Relaxed structures: P213 CoSi(110) on Fm-3m PbS(100)

2 cells of CoSi(110) on 3 of PbS(100), with [001] along [011]; the film is strained by +1.9% and −3.9% in the plane and +1.0% along its normal. The learned potential PET-MAD placed the film on the substrate, for up to three pairs of terminations. DFT then relaxed up to 6 Å on each side of the interface, with the rest of the substrate held and the rest of the film rigid, and the same atoms of each slab alone.

The interface (32 Co, 24 Pb, 24 S and 32 Si atoms), relaxed in r2SCAN+rVV10:
112
Lattice="4.2033 0 0 0 12.6099 0 0 0 48" pbc="T T F"
S 0.006 0.008 6.623
Pb 2.106 2.104 6.576
S 0.006 4.211 6.623
Pb 2.106 6.307 6.576
S 0.006 8.414 6.623
Pb 2.106 10.511 6.576
S 2.107 2.099 9.354
Pb 0.003 4.201 9.398
S 2.107 6.302 9.354
Pb 0.003 8.404 9.398
S 2.107 10.505 9.354
Pb 0.003 12.607 9.398
S 0 0 12.507
Pb 2.102 2.102 12.507
S 0 4.203 12.507
Pb 2.102 6.305 12.507
S 0 8.407 12.507
Pb 2.102 10.508 12.507
Pb 0 0 15.479
S 2.102 2.102 15.479
Pb 0 4.203 15.479
S 2.102 6.305 15.479
Pb 0 8.407 15.479
S 2.102 10.508 15.479
S 0 0 18.451
Pb 2.102 2.102 18.451
S 0 4.203 18.451
Pb 2.102 6.305 18.451
S 0 8.407 18.451
Pb 2.102 10.508 18.451
Pb 0 0 21.423
S 2.102 2.102 21.423
Pb 0 4.203 21.423
S 2.102 6.305 21.423
Pb 0 8.407 21.423
S 2.102 10.508 21.423
S 0.005 8.434 24.249
Pb 2.099 2.144 24.316
Pb 2.076 6.263 24.344
Pb 2.105 10.484 24.335
S 4.202 0.029 24.417
S 0.004 4.238 24.37
S 2.099 2.124 27.275
Pb 0.013 8.334 27.342
S 2.137 10.447 27.365
S 2.073 6.32 27.477
Pb 4.114 12.608 27.479
Pb 0.045 4.317 27.947
Si 2.274 2.587 29.49
Si 2.264 9.32 29.464
Si 1.537 6.574 29.8
Co 0.215 8.483 30.076
Si 1.416 0.217 30.188
Co 0.184 2.118 30.19
Co 3.535 6.052 30.689
Co 1.428 4.371 30.757
Co 3.49 12.334 30.773
Co 1.409 10.697 30.994
Si 3.566 3.882 31.45
Si 3.558 10.144 31.517
Co 2.312 8.234 31.611
Co 2.296 1.943 31.703
Si 0.17 7.546 32.16
Si 0.138 1.236 32.261
Si 2.263 5.974 32.511
Si 2.25 12.272 32.617
Si 1.451 3.434 33.143
Co 0.218 5.295 33.121
Si 1.455 9.711 33.151
Co 0.189 11.606 33.182
Co 3.511 2.829 33.834
Co 3.516 9.118 33.824
Co 1.431 1.261 34.1
Co 1.431 7.546 34.057
Si 3.561 0.66 34.736
Co 2.304 5.076 34.697
Si 3.57 6.958 34.699
Co 2.3 11.368 34.734
Si 0.158 4.388 35.318
Si 0.158 10.693 35.318
Si 2.258 2.835 35.709
Si 2.258 9.14 35.709
Si 1.461 0.261 36.283
Co 0.199 2.151 36.273
Si 1.461 6.566 36.283
Co 0.199 8.456 36.273
Co 3.525 5.972 36.922
Co 3.525 12.277 36.922
Co 1.419 4.399 37.168
Co 1.419 10.704 37.168
Co 2.3 1.929 37.824
Co 2.3 8.234 37.824
Si 3.563 3.791 37.861
Si 3.563 10.096 37.861
Si 0.15 1.262 38.425
Si 0.15 7.566 38.425
Si 2.264 5.98 38.793
Si 2.264 12.285 38.793
Co 0.207 5.287 39.307
Co 0.207 11.592 39.307
Si 1.467 3.372 39.551
Si 1.467 9.677 39.551
Co 3.537 2.839 40.074
Co 3.537 9.144 40.074
Co 1.411 1.18 40.225
Co 1.411 7.485 40.225
Si 3.548 0.675 40.919
Co 2.321 5.086 40.877
Si 3.548 6.98 40.919
Co 2.321 11.391 40.877
Si 0.198 4.503 41.465
Si 0.198 10.808 41.465

The strained slab of P213 CoSi(110) alone (32 Co and 32 Si atoms), relaxed in r2SCAN+rVV10:
64
Lattice="4.2033 0 0 0 12.6099 0 0 0 25.6" pbc="T T F"
Si 2.298 2.73 6.795
Si 2.298 9.035 6.795
Si 1.438 0.237 7.33
Si 1.438 6.542 7.33
Co 0.213 2.14 7.406
Co 0.213 8.446 7.406
Co 3.501 6.052 8.049
Co 3.501 12.357 8.049
Co 1.426 4.383 8.184
Co 1.426 10.688 8.184
Si 3.569 3.864 8.75
Si 3.569 10.169 8.75
Co 2.307 1.944 8.965
Co 2.307 8.249 8.965
Si 0.16 1.246 9.492
Si 0.16 7.551 9.492
Si 2.247 5.967 9.86
Si 2.247 12.272 9.86
Si 1.453 3.436 10.43
Si 1.453 9.741 10.43
Co 0.195 5.305 10.458
Co 0.195 11.61 10.458
Co 3.513 2.829 11.118
Co 3.513 9.134 11.118
Co 1.428 1.259 11.367
Co 1.428 7.564 11.367
Si 3.563 0.665 12.009
Co 2.299 5.077 12.009
Si 3.563 6.97 12.009
Co 2.299 11.382 12.009
Si 0.154 4.395 12.609
Si 0.154 10.7 12.609
Si 2.255 2.843 13
Si 2.255 9.148 13
Si 1.458 0.269 13.574
Co 0.196 2.159 13.563
Si 1.458 6.574 13.574
Co 0.196 8.464 13.563
Co 3.522 5.98 14.213
Co 3.522 12.285 14.213
Co 1.416 4.407 14.459
Co 1.416 10.712 14.459
Co 2.297 1.937 15.114
Co 2.297 8.242 15.114
Si 3.56 3.799 15.152
Si 3.56 10.104 15.152
Si 0.147 1.269 15.715
Si 0.147 7.574 15.715
Si 2.261 5.988 16.083
Si 2.261 12.293 16.083
Co 0.203 5.295 16.598
Co 0.203 11.6 16.598
Si 1.464 3.379 16.842
Si 1.464 9.684 16.842
Co 3.534 2.846 17.365
Co 3.534 9.152 17.365
Co 1.408 1.188 17.516
Co 1.408 7.493 17.516
Si 3.545 0.683 18.21
Co 2.317 5.094 18.168
Si 3.545 6.988 18.21
Co 2.317 11.399 18.168
Si 0.194 4.511 18.756
Si 0.194 10.816 18.756
